Relaxed structures: P4/mmm MnPt(110) on P63/mmc NiAs(10-11)

3 cells of MnPt(110) on 2 of NiAs(10-11), with [001] along [1-210]; the film is strained by −1.5% and −1.8% in the plane and +1.8% along its normal. The learned potential PET-MAD placed the film on the substrate, for up to three pairs of terminations. DFT then relaxed up to 6 Å on each side of the interface, with the rest of the substrate held and the rest of the film rigid, and the same atoms of each slab alone.

The interface (20 As, 18 Mn, 20 Ni and 18 Pt atoms), relaxed in r2SCAN+rVV10:
76
Lattice="3.5935 0 0 0 11.7773 0 0 0 38.4" pbc="T T F"
As 3.592 0.065 7.386
As 1.795 5.954 7.386
Ni 1.795 1.597 7.839
As 3.592 3.06 7.778
Ni 3.592 7.486 7.839
As 1.796 8.949 7.778
Ni 3.59 5.225 8.889
Ni 1.793 11.114 8.889
As 1.798 1.436 10.097
As 0.001 7.325 10.097
Ni 0.001 3.064 10.228
Ni 1.798 8.953 10.228
As 1.796 4.718 10.391
As 3.593 10.607 10.391
Ni 3.592 0.958 11.605
Ni 1.795 6.847 11.605
As 0 3.112 12.649
As 1.797 9.001 12.649
Ni 1.797 4.721 12.87
Ni 0 10.61 12.87
As 1.797 0.442 13.09
As 0 6.331 13.09
Ni 1.797 2.597 14.197
Ni 0 8.488 14.174
As 1.798 4.757 15.29
As 0.001 10.593 15.352
Ni 1.798 0.42 15.478
Ni 0.001 6.356 15.489
As 0.001 2.047 15.72
As 1.797 8.015 15.68
Ni 0.001 4.203 16.793
Ni 1.797 10.159 16.965
As 1.8 0.57 17.902
As 0.003 6.363 17.924
Ni 1.799 7.95 18.026
Ni 0.002 2.114 18.139
As 1.799 3.607 18.37
As 0.002 9.368 18.569
Ni 1.8 5.783 19.177
Ni 0.003 11.619 19.151
Mn 1.801 7.842 20.718
Pt 0.004 1.907 20.869
Mn 1.801 3.874 20.882
Mn 1.801 11.761 20.904
Pt 0.004 5.869 21.017
Pt 0.004 9.794 20.993
Mn 1.801 1.93 22.879
Pt 0.005 3.871 22.935
Mn 1.801 5.861 22.929
Pt 0.005 7.837 22.942
Mn 1.801 9.776 22.938
Pt 0.005 11.749 22.958
Pt 0.005 1.933 24.967
Mn 1.801 3.894 24.951
Pt 0.005 5.854 24.965
Mn 1.801 7.817 24.952
Pt 0.005 9.787 24.978
Mn 1.801 11.751 24.96
Mn 1.802 1.934 26.99
Pt 0.005 3.897 26.99
Mn 1.802 5.859 26.99
Pt 0.005 7.822 26.99
Mn 1.802 9.785 26.99
Pt 0.005 11.748 26.99
Pt 0.005 1.934 29.024
Mn 1.802 3.897 29.024
Pt 0.005 5.859 29.024
Mn 1.802 7.822 29.024
Pt 0.005 9.785 29.024
Mn 1.802 11.748 29.024
Mn 1.802 1.934 31.058
Pt 0.005 3.897 31.058
Mn 1.802 5.859 31.058
Pt 0.005 7.822 31.058
Mn 1.802 9.785 31.058
Pt 0.005 11.748 31.058

The strained slab of P4/mmm MnPt(110) alone (18 Mn and 18 Pt atoms), relaxed in r2SCAN+rVV10:
36
Lattice="3.5935 0 0 0 11.7773 0 0 0 24" pbc="T T F"
Mn 1.805 3.889 6.817
Mn 1.805 7.815 6.817
Mn 1.805 11.74 6.817
Pt 0.008 1.926 7.025
Pt 0.008 5.852 7.025
Pt 0.008 9.777 7.025
Mn 1.805 1.926 8.941
Mn 1.805 5.851 8.941
Mn 1.805 9.777 8.941
Pt 0.008 3.889 8.967
Pt 0.008 7.814 8.967
Pt 0.008 11.74 8.967
Pt 0.008 1.926 10.99
Mn 1.805 3.889 10.983
Pt 0.008 5.851 10.99
Mn 1.805 7.814 10.983
Pt 0.008 9.777 10.99
Mn 1.805 11.74 10.983
Mn 1.805 1.926 13.017
Pt 0.008 3.889 13.017
Mn 1.805 5.851 13.017
Pt 0.008 7.814 13.017
Mn 1.805 9.777 13.017
Pt 0.008 11.74 13.017
Pt 0.008 1.926 15.051
Mn 1.805 3.889 15.051
Pt 0.008 5.851 15.051
Mn 1.805 7.814 15.051
Pt 0.008 9.777 15.051
Mn 1.805 11.74 15.051
Mn 1.805 1.926 17.085
Pt 0.008 3.889 17.085
Mn 1.805 5.851 17.085
Pt 0.008 7.814 17.085
Mn 1.805 9.777 17.085
Pt 0.008 11.74 17.085

The interface (20 As, 18 Mn, 20 Ni and 18 Pt atoms), relaxed in r2SCAN+rVV10:
76
Lattice="3.5935 0 0 0 11.7773 0 0 0 38.4" pbc="T T F"
Ni 1.798 3.831 7.485
Ni 0.001 9.72 7.485
As 0.002 0.102 7.912
As 1.799 5.99 7.912
Ni 1.799 1.499 8.431
Ni 0.002 7.388 8.431
As 3.593 3.025 8.522
As 1.796 8.914 8.522
Ni 3.589 5.223 9.589
Ni 1.792 11.112 9.589
As 1.798 1.429 10.765
As 0.002 7.318 10.765
Ni 0.003 3.084 10.922
Ni 1.799 8.973 10.922
As 1.797 4.699 11.12
As 0 10.588 11.12
Ni 0 0.955 12.239
Ni 1.797 6.843 12.239
As 0 3.112 13.34
As 1.797 9.001 13.34
Ni 1.797 4.721 13.56
Ni 0 10.61 13.56
As 1.797 0.442 13.78
As 0 6.331 13.78
Ni 1.797 2.596 14.907
Ni 0 8.477 14.88
As 1.797 4.756 15.977
As 0 10.615 15.979
Ni 1.797 0.448 16.184
Ni 0 6.355 16.176
As 0 2.047 16.499
As 1.797 7.961 16.46
Ni 0 4.229 17.518
Ni 1.797 10.11 17.536
As 1.797 0.48 18.634
As 0 6.393 18.655
Ni 1.797 7.911 18.842
Ni 0 2.013 18.907
As 1.797 3.68 19.094
As 0 9.598 19.125
Mn 1.797 5.61 20.851
Pt 0 11.474 20.927
Mn 1.797 1.666 20.994
Pt 0 7.566 20.98
Pt 0 3.61 21.117
Mn 1.797 9.53 21.068
Pt 0 1.617 23.041
Mn 1.797 3.616 23.037
Pt 3.593 5.596 23.011
Mn 1.797 7.532 22.983
Mn 1.797 11.472 22.978
Pt 0 9.507 23.052
Pt 0 3.616 25.046
Mn 1.797 5.578 25.04
Pt 0 7.538 25.041
Mn 1.797 1.65 25.056
Mn 1.797 9.502 25.062
Pt 0 11.46 25.052
Pt 0 1.649 27.075
Mn 1.797 3.612 27.075
Pt 0 5.575 27.075
Mn 1.797 7.538 27.075
Pt 0 9.501 27.075
Mn 1.797 11.464 27.075
Mn 1.797 1.649 29.109
Pt 0 3.612 29.109
Mn 1.797 5.575 29.109
Pt 0 7.538 29.109
Mn 1.797 9.501 29.109
Pt 0 11.464 29.109
Pt 0 1.649 31.143
Mn 1.797 3.612 31.143
Pt 0 5.575 31.143
Mn 1.797 7.538 31.143
Pt 0 9.501 31.143
Mn 1.797 11.464 31.143
